Relaxed surfaces of CaSr2Ti3Pd6Sb6 (Fdd2)

Miller indices refer to the conventional cell with roughly a = 9.1 Å, b = 27.4 Å, c = 13.0 Å. A slab's termination, or an adsorbate's site, needn't be the most stable one. Unless it was free, the lattice is the bulk crystal's, which may come from another functional.

A (001) slab (4 Ca, 24 Pd, 24 Sb, 8 Sr and 12 Ti atoms), relaxed in r2SCAN with the first 30 atoms held:
72
Lattice="9.1312 0 0 -4.5656 13.6885 0 0 0 28.3792" pbc="T T F"
Sb 0 0 12.534
Sb 4.539 4.604 12.54
Sb 0.026 9.084 12.54
Sb 4.566 0 12.644
Ti 2.285 2.277 12.565
Sr 6.839 2.311 12.557
Sb 0.044 4.573 12.567
Ti -2.283 6.844 12.565
Ca 2.283 6.844 12.578
Sb 4.522 9.116 12.567
Sr -2.274 11.377 12.557
Ti 2.28 11.411 12.565
Pd 2.114 0.183 14.198
Pd 2.476 4.401 14.178
Pd 6.632 4.79 14.19
Pd -2.066 8.898 14.19
Pd 2.089 9.288 14.178
Pd 2.451 13.505 14.198
Ti 0 0 15.81
Ca 4.566 0 15.823
Sb 6.822 2.24 15.784
Sb 2.327 2.271 15.812
Sr -0.009 4.533 15.802
Ti 4.568 4.567 15.81
Sb 2.283 6.844 15.779
Ti -0.002 9.122 15.81
Sr 4.575 9.155 15.802
Sb -2.257 11.448 15.784
Sb 2.239 11.417 15.812
Sb -2.283 6.844 15.889
Pd 2.55 0.013 8.007
Sr -0.061 9.221 8.683
Sb 7.645 3.027 8.876
Sr 4.725 4.596 8.937
Sb 1.997 11.92 9.15
Ca 9.071 0.132 9.206
Pd 6.174 0.908 9.163
Sb 2.344 2.41 9.16
Sb -2.466 11.366 9.249
Sb 2.286 6.885 9.375
Sb -2.324 7.059 9.363
Ti 0.499 4.623 9.662
Ti 5.03 9.143 9.733
Ti -0.441 13.546 9.797
Pd 2.594 9.42 10.242
Pd 4.268 11.441 10.945
Pd 0.365 2.397 11.028
Pd -0.187 6.759 11.003
Pd 4.236 2.162 11.052
Pd 4.749 6.894 11.086
Pd 0.235 11.367 11.077
Pd -0.06 1.964 17.276
Pd 4.595 2.409 17.261
Pd 0.032 7.151 17.32
Pd 4.638 11.754 17.314
Pd 4.553 6.511 17.395
Pd -0.07 11.244 17.364
Ti 2.265 7.549 18.539
Pd -2.389 9.979 18.489
Ti 6.825 1.804 18.635
Ti -2.27 12.313 18.569
Sb 4.578 0.059 19.01
Pd -1.205 3.926 19.097
Sb 5.285 4.2 19.08
Sb 0.045 9.148 19.145
Sb 0.001 0.104 19.195
Sb 4.5 8.863 19.281
Sr 2.314 2.601 19.382
Ca -2.191 6.844 19.379
Sr 2.354 11.39 19.447
Sb 0.712 5.518 19.744
Pd 3.339 5.784 19.809

A (010) slab (2 Ca, 12 Pd, 12 Sb, 4 Sr and 6 Ti atoms), relaxed in r2SCAN:
36
Lattice="7.9347 0 0 -2.6807 7.4682 0 0 0 27.1312" pbc="T T F"
Sr 1.277 7.424 7.454
Sb 1.145 2.162 7.764
Sb 3.945 5.544 7.759
Pd -1.421 6.208 8.034
Pd 3.852 2.966 8.197
Ti 6.563 3.749 8.306
Ca 0.054 0.034 10.09
Sb 5.277 1.747 10.069
Pd 0.149 2.929 10.144
Ti 2.61 3.728 10.189
Sb 0.077 5.668 10.177
Pd 2.585 6.439 10.248
Pd 3.854 2.585 12.202
Sb 1.291 1.834 12.446
Sb 3.976 5.653 12.38
Ti 1.335 7.461 12.421
Sr 6.568 3.736 12.463
Pd -1.208 6.684 12.575
Pd 2.759 6.684 14.557
Sb 5.258 1.834 14.686
Sr 2.6 3.736 14.668
Ti -2.633 7.461 14.71
Sb 0.008 5.653 14.752
Pd -0.114 2.585 14.929
Ti 6.577 3.728 16.943
Pd -1.382 6.439 16.883
Ca 4.021 0.034 17.042
Pd 4.116 2.929 16.987
Sb 4.044 5.668 16.954
Sb 1.309 1.747 17.063
Ti 2.596 3.749 18.825
Pd -0.115 2.966 18.934
Pd 2.546 6.208 19.097
Sb 5.112 2.162 19.367
Sb -0.022 5.544 19.372
Sr 5.245 7.424 19.677

A (001) slab (4 Ca, 24 Pd, 24 Sb, 8 Sr and 12 Ti atoms), relaxed in r2SCAN with the first 36 atoms held:
72
Lattice="9.1312 0 0 -4.5656 13.6885 0 0 0 26.8456" pbc="T T F"
Pd 0.194 2.444 10.945
Pd 4.372 11.245 10.945
Pd 4.349 2.054 10.957
Pd -0.168 6.661 10.965
Pd 4.734 7.027 10.965
Pd 0.216 11.634 10.957
Sb 0 0 12.546
Ti 2.285 2.277 12.577
Sr 6.839 2.311 12.569
Sb 0.044 4.573 12.579
Sb 4.539 4.604 12.552
Ti -2.283 6.844 12.577
Ca 2.283 6.844 12.59
Sb 0.026 9.084 12.552
Sb 4.522 9.116 12.579
Sr -2.274 11.377 12.569
Ti 2.28 11.411 12.577
Sb 4.566 0 12.656
Pd 2.114 0.183 14.21
Pd 2.476 4.401 14.19
Pd 6.632 4.79 14.201
Pd -2.066 8.898 14.201
Pd 2.089 9.288 14.19
Pd 2.451 13.505 14.21
Ti 0 0 15.822
Ca 4.566 0 15.835
Sb 6.822 2.24 15.796
Sb 2.327 2.271 15.823
Sr -0.009 4.533 15.814
Ti 4.568 4.567 15.822
Sb 2.283 6.844 15.791
Ti -0.002 9.122 15.822
Sr 4.575 9.155 15.814
Sb -2.257 11.448 15.796
Sb 2.239 11.417 15.823
Sb -2.283 6.844 15.901
Pd 6.389 0.041 8.017
Pd 1.723 4.62 7.987
Pd 7.431 4.557 7.966
Pd -2.866 9.132 7.966
Pd 2.843 9.068 7.987
Pd -1.824 13.648 8.017
Sr 4.574 4.536 9.044
Sr -0.008 9.153 9.044
Ca 0 0 9.247
Sb 2.25 2.273 9.187
Sb -2.283 6.844 9.236
Sb 2.316 11.415 9.187
Sb 6.914 2.288 9.266
Sb -2.349 11.401 9.266
Sb 2.283 6.844 9.35
Ti 4.566 0 9.542
Ti 0.004 4.559 9.578
Ti 4.561 9.13 9.578
Pd 4.597 2.403 17.273
Pd -0.031 11.285 17.273
Pd -0.108 2.011 17.363
Pd 4.447 6.499 17.414
Pd 0.119 7.19 17.414
Pd 4.674 11.678 17.363
Ti 6.727 1.956 18.685
Ti 2.283 6.844 18.731
Ti -2.161 11.732 18.685
Sb 4.566 0 18.975
Sb 4.996 4.316 19.075
Sb -0.43 9.372 19.075
Sb 0 0 19.161
Sb 0.28 4.913 19.163
Sb 4.286 8.775 19.163
Ca -2.283 6.844 19.289
Sr 2.298 2.403 19.442
Sr 2.267 11.285 19.442

A (131) slab (4 Ca, 24 Pd, 24 Sb, 8 Sr and 12 Ti atoms), relaxed in r2SCAN with the first 24 atoms held:
72
Lattice="7.9347 0 0 0.0536 17.688 0 0 0 26.9605" pbc="T T F"
Sb 2.536 4.652 11.353
Sb 7.932 10.562 11.353
Pd 6.451 1.12 11.811
Pd 3.801 6.973 11.761
Pd 1.195 12.876 11.823
Sb 1.233 0.581 12.742
Sr 5.255 9.379 12.735
Ca 7.871 3.494 12.769
Sb 6.592 6.416 12.785
Sb 3.876 12.314 12.798
Sr 2.639 15.312 12.784
Pd 2.675 2.675 13.481
Pd 0.079 8.581 13.501
Pd 5.39 14.411 13.48
Sb 5.253 2.328 14.194
Sr 3.915 5.295 14.217
Sb 2.606 8.267 14.206
Ca 1.276 11.156 14.214
Sb 7.944 14.072 14.187
Sr 6.606 17.032 14.191
Pd 6.674 4.702 15.151
Pd 4.016 10.62 15.158
Pd 1.423 16.528 15.212
Sb 1.266 4.073 15.599
Sr 1.555 4.273 8.152
Sr 6.571 9.986 8.157
Ca 3.85 15.892 8.344
Sb 3.416 1.354 8.369
Sb 5.282 12.937 8.379
Pd 2.632 13.12 8.393
Sb 7.804 7.066 8.622
Pd 0.808 1.275 8.778
Pd 1.398 9.284 9.525
Pd 6.511 15.157 9.456
Pd 4.31 3.673 9.562
Sb 3.978 8.776 9.714
Sb 6.815 2.921 9.766
Sb 1.154 14.784 9.814
Ti 5.493 6.019 10.054
Ti 2.762 11.559 10.151
Ti 7.868 17.418 10.271
Pd 2.58 17.41 10.489
Pd 5.307 11.381 10.626
Pd 7.938 5.372 10.685
Sb 5.179 16.51 11.249
Ti 3.935 1.777 11.299
Ti 6.604 13.472 11.321
Ti 1.301 7.582 11.352
Ti 2.57 1.125 15.669
Ti 7.88 6.995 15.658
Sb 6.576 10.029 15.734
Ti 5.262 12.885 15.662
Sb 3.959 15.873 15.726
Pd 5.07 0.648 16.305
Pd 2.413 6.547 16.286
Pd 7.761 12.45 16.325
Ti 1.311 14.516 16.846
Ti 6.384 2.831 16.915
Ti 3.774 8.708 16.906
Sb 7.819 0.091 17.19
Sb 5.241 5.875 17.196
Sb 2.561 11.728 17.164
Pd 1.257 2.278 17.489
Pd 6.556 8.124 17.499
Pd 3.885 13.983 17.52
Sb 3.947 1.835 18.392
Sb 1.345 7.782 18.362
Sb 6.417 13.449 18.518
Pd 0.115 15.539 18.608
Ca 5.2 16.516 18.591
Sr 2.641 4.761 18.78
Sr 0.036 10.644 18.868

A (110) slab (6 Ca, 36 Pd, 36 Sb, 12 Sr and 18 Ti atoms), relaxed in r2SCAN with the first 38 atoms held:
108
Lattice="12.9792 0 0 0 14.4298 0 0 0 28.1274" pbc="T T F"
Pd 1.621 1.001 11.765
Pd 8.122 0.502 12.031
Pd 11.355 8.079 12.176
Ti 3.245 2.881 12.621
Sb 6.521 2.881 12.621
Ca 9.722 2.881 12.621
Sb 12.9 2.881 12.621
Ti 0 10.096 12.621
Sb 3.276 10.096 12.621
Ca 6.477 10.096 12.621
Sb 9.656 10.096 12.621
Pd 11.355 12.113 13.065
Pd 8.122 5.26 13.21
Pd 1.621 4.761 13.476
Pd 4.877 12.353 13.577
Sb 6.488 7.233 14.026
Sr 0.008 14.399 14.046
Sb 9.76 0.042 14.053
Sb 0.026 7.241 14.102
Sr 3.253 7.179 14.063
Ti 9.734 7.214 14.063
Sb 3.243 14.42 14.109
Ti 6.49 14.428 14.068
Pd 4.857 2.039 14.568
Pd 1.612 9.601 14.684
Pd 8.102 9.147 14.888
Pd 11.346 2.279 15.004
Ti 0 4.32 15.504
Sb 3.27 4.276 15.52
Sr 6.498 4.348 15.526
Sb 9.733 4.328 15.463
Ti 3.245 11.533 15.509
Sb 6.515 11.507 15.47
Sb 12.978 11.515 15.546
Sr 9.743 11.569 15.509
Pd 11.367 6.395 15.995
Pd 8.11 13.986 16.096
Pd 1.632 13.487 16.362
Sb 11.629 4.665 7.81
Ca 3.458 4.601 8.119
Pd 4.876 9.833 8.058
Sb 2.786 11.326 8.086
Ca 12.706 11.435 8.238
Sb 9.552 11.83 8.182
Sb 6.519 4.331 8.356
Ti 6.939 11.22 8.603
Pd 0.68 3.282 8.731
Pd 5.08 12.612 8.803
Ti 9.267 4.068 8.955
Pd 2.002 7.076 9.156
Sr 9.94 8.573 9.181
Sr 6.32 1.246 9.284
Pd 11.172 13.789 9.294
Pd 7.899 6.326 9.395
Sb 2.905 1.899 9.594
Sb 6.567 8.621 9.68
Sb 9.619 1.413 9.776
Sb 0.045 8.809 9.861
Ti 3.293 8.954 9.926
Ti 12.785 1.471 10.065
Pd 11.313 3.465 10.422
Pd 8.316 10.977 10.539
Pd 1.577 10.794 10.64
Pd 4.848 3.686 10.696
Sr 0.096 5.755 10.95
Sr 3.312 13.193 10.985
Sb 3.37 5.811 11.098
Sb 0 13.018 11.073
Sb 9.772 5.863 11.242
Sb 6.567 12.922 11.19
Ti 9.767 12.993 11.231
Ti 6.439 5.751 11.264
Pd 4.936 7.9 11.712
Pd 4.88 6.617 16.436
Sb 6.459 1.433 16.906
Ti 9.729 1.485 16.87
Sb 9.811 8.529 16.87
Ti 6.428 8.671 16.873
Ca 3.227 1.338 17.033
Sb 3.274 8.681 17.028
Sb 12.955 1.441 17.053
Ca 0.071 8.62 17.061
Pd 4.867 10.737 17.443
Pd 1.579 3.642 17.509
Pd 8.28 3.413 17.577
Pd 11.452 10.862 17.754
Ti 12.782 13.017 18.051
Ti 3.2 5.581 18.188
Sb 0.019 5.637 18.273
Sb 9.767 12.939 18.448
Sb 6.535 5.875 18.454
Sb 3.058 12.707 18.49
Pd 7.993 8.086 18.722
Pd 11.057 0.739 18.826
Sr 6.511 13.107 18.79
Sr 9.881 5.734 18.9
Pd 1.81 7.5 18.947
Pd 4.945 1.312 19.156
Ti 9.474 10.241 19.259
Pd 0.801 11.279 19.307
Ti 6.498 3.164 19.363
Sb 6.657 10.076 19.757
Sb 9.173 2.513 19.967
Sb 3.03 3.039 19.955
Sr 12.738 2.959 20.121
Pd 4.697 5.036 20.118
Sb 12.002 9.54 20.191
Sr 3.444 9.871 20.204
